Relaxed point defects in Sc5S7 (C2/m)

Each is one defect in a periodic cell, named by the atoms that it adds and removes. Nearby atoms may have rearranged, and its site needn't be the most stable one. Unless it was free, the lattice is the bulk crystal's, which may come from another functional.

One interstitial As atom (AsS42Sc30), relaxed in r2SCAN with the lattice free:
73
Lattice="0.0009 -10.8729 0.0082 -12.0966 0.001 0.1338 8.8996 -27.1749 -10.8686" pbc="T T T"
Sc 2.874 -32.602 -10.76
Sc 2.863 -29.067 -10.751
Sc 2.804 -36.263 -10.728
S -1.424 -36.268 -10.291
S -1.422 -32.64 -10.272
S 4.669 -30.833 -10.189
S -1.427 -29.02 -10.247
S 4.546 -34.432 -10.064
S 4.514 -27.223 -10.03
Sc -0.108 -30.838 -8.79
Sc -0.112 -27.201 -8.816
Sc -0.113 -23.573 -8.828
Sc 6.028 -25.385 -8.723
S 1.72 -29.021 -8.484
Sc 6.051 -29.049 -8.535
S -4.243 -27.196 -8.476
S 1.71 -25.39 -8.467
S -4.241 -23.586 -8.475
S 1.736 -21.764 -8.499
Sc 6.044 -21.748 -8.504
S -4.205 -30.832 -8.431
S -1.296 -25.38 -7.061
S 4.736 -23.603 -6.968
S -1.273 -21.779 -7.031
S 4.694 -19.941 -6.984
S -1.295 -18.128 -6.969
S 4.748 -27.201 -6.949
Sc 3.073 -25.407 -6.27
Sc 3.022 -21.736 -6.268
Sc 3.002 -18.159 -6.254
Sc -3 -23.562 -6.235
Sc -3.013 -16.305 -6.241
Sc -2.979 -19.959 -6.086
S -4.85 -21.773 -5.744
S -4.81 -18.131 -5.689
S 1.565 -23.605 -5.439
S 1.404 -19.937 -5.4
S 1.515 -16.319 -5.421
S -4.644 -14.506 -5.433
Sc -0.015 -21.894 -4.671
Sc -0.063 -14.489 -4.696
Sc -0.125 -17.999 -4.593
Sc -6.202 -19.951 -4.487
Sc -6.181 -16.326 -4.485
Sc -6.187 -12.705 -4.496
S -1.797 -16.063 -3.984
S -1.794 -12.862 -3.992
S -7.893 -10.888 -3.752
S -2.29 -18.846 -3.716
S -7.898 -18.142 -3.741
S -7.89 -14.519 -3.742
As -2.266 -10.205 -3.738
S 1.139 -14.519 -2.354
S 1.161 -10.911 -2.358
S 1.138 -7.29 -2.358
S -4.932 -16.312 -2.235
S -4.948 -12.755 -2.232
S -5.063 -9.085 -2.162
Sc -3.038 -14.533 -2.002
Sc -9.138 -12.72 -1.908
Sc -9.125 -9.097 -1.919
Sc -9.153 -5.463 -1.922
Sc -3.341 -10.942 -1.472
Sc -3.311 -7.267 -1.539
S -1.723 -5.459 -0.628
S -1.734 -1.863 -0.598
S -7.8 -10.922 -0.453
S -7.804 -7.261 -0.46
S -7.801 -3.659 -0.466
S -1.805 -9.094 -0.437
Sc 0.005 -10.917 -0.084
Sc -0.003 -7.27 -0.075
Sc 0.004 -3.66 -0.051
